Relaxed structures: R-3m PtCoO2(0001) on Pmc21 AlGaN2(100) [wurtzite (11-20)]

4 cells of PtCoO2(0001) on 1 of AlGaN2(100), with [10-10] along [001]; the film is strained by +4.3% and −3.5% in the plane and +0.1% along its normal. The learned potential PET-MAD placed the film on the substrate, for up to three pairs of terminations. DFT then relaxed up to 6 Å on each side of the interface, with the rest of the substrate held and the rest of the film rigid, and the same atoms of each slab alone.

The interface (12 Al, 8 Co, 12 Ga, 24 N, 16 O and 8 Pt atoms), relaxed in r2SCAN+rVV10:
80
Lattice="5.0877 0 0 0 5.4351 0 0 0 43.2" pbc="T T F"
N 0.616 0.947 7.043
N 3.158 4.485 7.043
Ga 2.424 0.736 7.223
Ga 4.968 4.695 7.223
Al 2.545 3.597 8.55
Al 0.004 1.836 8.551
N 3.204 1.845 8.576
N 0.656 3.588 8.577
Ga 2.541 0.906 10.176
N 0.579 0.953 10.153
N 3.122 4.481 10.152
Ga 5.083 4.528 10.177
N 3.194 1.85 11.726
Al 5.086 1.818 11.727
N 0.649 3.585 11.726
Al 2.541 3.617 11.727
N 0.58 0.944 13.295
Ga 2.542 0.915 13.295
N 3.124 4.491 13.295
Ga 5.086 4.52 13.295
Al 0 1.816 14.866
N 3.199 1.854 14.866
N 0.655 3.581 14.866
Al 2.544 3.619 14.866
N 0.58 0.944 16.437
Ga 2.542 0.915 16.437
N 3.124 4.491 16.437
Ga 5.086 4.52 16.437
Al 0 1.816 18.007
N 3.199 1.854 18.007
N 0.655 3.581 18.007
Al 2.544 3.619 18.007
N 0.59 0.939 19.567
Ga 2.549 0.917 19.584
Ga 0.004 4.519 19.584
N 3.134 4.497 19.567
Al 0.008 1.815 21.129
Al 2.552 3.621 21.129
N 3.206 1.856 21.162
N 0.662 3.58 21.162
N 0.615 0.912 22.664
N 3.159 4.524 22.664
Ga 2.553 0.915 22.751
Ga 0.008 4.521 22.75
Al 0.04 1.781 24.197
N 3.273 1.923 24.238
N 0.727 3.515 24.239
Al 2.583 3.656 24.197
Pt 0.602 0.792 26.308
Pt 3.137 1.892 26.312
Pt 0.588 3.549 26.312
Pt 3.137 4.648 26.307
O 3.118 2.02 28.403
O 0.573 3.425 28.403
O 0.582 0.678 28.511
O 3.126 4.767 28.511
Co 4.007 0.688 29.423
Co 1.456 2.048 29.395
Co 4 3.397 29.396
Co 1.463 4.757 29.423
O 2.333 0.697 30.382
O 4.898 2.055 30.378
O 2.354 3.39 30.378
O 4.877 4.749 30.382
Pt 2.338 0.686 32.377
Pt 4.882 2.044 32.377
Pt 2.338 3.403 32.377
Pt 4.882 4.762 32.377
O 2.331 0.687 34.348
O 4.875 2.046 34.348
O 2.331 3.405 34.348
O 4.875 4.763 34.348
Co 0.674 0.687 35.345
Co 3.218 2.046 35.345
Co 0.674 3.405 35.345
Co 3.218 4.763 35.345
O 4.084 0.688 36.217
O 1.54 2.047 36.217
O 4.084 3.406 36.217
O 1.54 4.764 36.217

The strained slab of R-3m PtCoO2(0001) alone (8 Co, 16 O and 8 Pt atoms), relaxed in r2SCAN+rVV10:
32
Lattice="5.0877 0 0 0 5.4351 0 0 0 23.04" pbc="T T F"
Pt 0.672 0.685 6.633
Pt 3.216 2.044 6.633
Pt 0.672 3.402 6.633
Pt 3.216 4.761 6.633
O 0.632 0.683 8.661
O 3.176 2.042 8.661
O 0.632 3.401 8.661
O 3.176 4.76 8.661
Co 4.056 0.684 9.623
Co 1.513 2.042 9.623
Co 4.056 3.401 9.623
Co 1.513 4.76 9.623
O 2.394 0.683 10.593
O 4.938 2.042 10.593
O 2.394 3.401 10.593
O 4.938 4.76 10.593
Pt 2.383 0.687 12.597
Pt 4.927 2.046 12.597
Pt 2.383 3.405 12.597
Pt 4.927 4.764 12.597
O 2.376 0.689 14.568
O 4.92 2.048 14.568
O 2.376 3.406 14.568
O 4.92 4.765 14.568
Co 0.719 0.689 15.565
Co 3.263 2.048 15.565
Co 0.719 3.406 15.565
Co 3.263 4.765 15.565
O 4.129 0.69 16.437
O 1.585 2.049 16.437
O 4.129 3.407 16.437
O 1.585 4.766 16.437

The interface (12 Al, 8 Co, 12 Ga, 24 N, 16 O and 8 Pt atoms), relaxed in r2SCAN+rVV10:
80
Lattice="5.0877 0 0 0 5.4351 0 0 0 43.2" pbc="T T F"
N 3.234 1.844 7.015
N 0.689 3.591 7.015
Al 4.994 1.993 7.227
Al 2.449 3.441 7.23
Ga 2.554 0.9 8.531
Ga 0.01 4.534 8.533
N 0.597 0.937 8.583
N 3.14 4.497 8.585
N 3.195 1.841 10.149
N 0.65 3.593 10.149
Al 0.003 1.819 10.174
Al 2.546 3.615 10.175
N 0.588 0.94 11.727
Ga 2.547 0.913 11.723
Ga 0.003 4.521 11.723
N 3.132 4.494 11.727
Al 0 1.816 13.292
N 3.199 1.854 13.292
N 0.655 3.581 13.292
Al 2.544 3.619 13.292
N 0.58 0.944 14.863
Ga 2.542 0.915 14.863
N 3.124 4.491 14.863
Ga 5.086 4.52 14.863
Al 0 1.816 16.433
N 3.199 1.854 16.433
N 0.655 3.581 16.433
Al 2.544 3.619 16.433
N 0.58 0.944 18.004
Ga 2.542 0.915 18.004
N 3.124 4.491 18.004
Ga 5.086 4.52 18.004
Al 0 1.814 19.58
N 3.197 1.853 19.568
N 0.654 3.582 19.568
Al 2.544 3.621 19.58
Ga 2.536 0.916 21.128
Ga 5.08 4.518 21.128
N 0.582 0.933 21.155
N 3.125 4.502 21.155
Al 5.08 1.809 22.738
N 3.212 1.887 22.662
N 0.668 3.547 22.662
Al 2.536 3.626 22.738
N 0.61 0.864 24.242
Ga 2.546 0.974 24.198
Ga 0.003 4.461 24.198
N 3.154 4.571 24.241
Pt 0.469 0.848 26.318
Pt 3.01 4.583 26.318
Pt 3.013 1.907 26.354
Pt 0.467 3.524 26.354
O 0.446 0.703 28.409
O 2.989 4.729 28.408
O 2.998 2.045 28.516
O 0.453 3.386 28.516
Co 3.872 0.672 29.401
Co 1.335 2.033 29.43
Co 3.877 3.399 29.43
Co 1.328 4.759 29.399
O 2.225 0.664 30.382
O 4.749 2.023 30.387
O 2.204 3.409 30.388
O 4.77 4.766 30.382
Pt 2.207 0.678 32.383
Pt 4.751 2.037 32.383
Pt 2.207 3.396 32.383
Pt 4.751 4.754 32.383
O 2.2 0.68 34.353
O 4.743 2.038 34.353
O 2.2 3.397 34.353
O 4.743 4.756 34.353
Co 0.543 0.68 35.35
Co 3.087 2.038 35.35
Co 0.543 3.397 35.35
Co 3.087 4.756 35.35
O 3.953 0.68 36.222
O 1.409 2.039 36.222
O 3.953 3.398 36.222
O 1.409 4.757 36.222
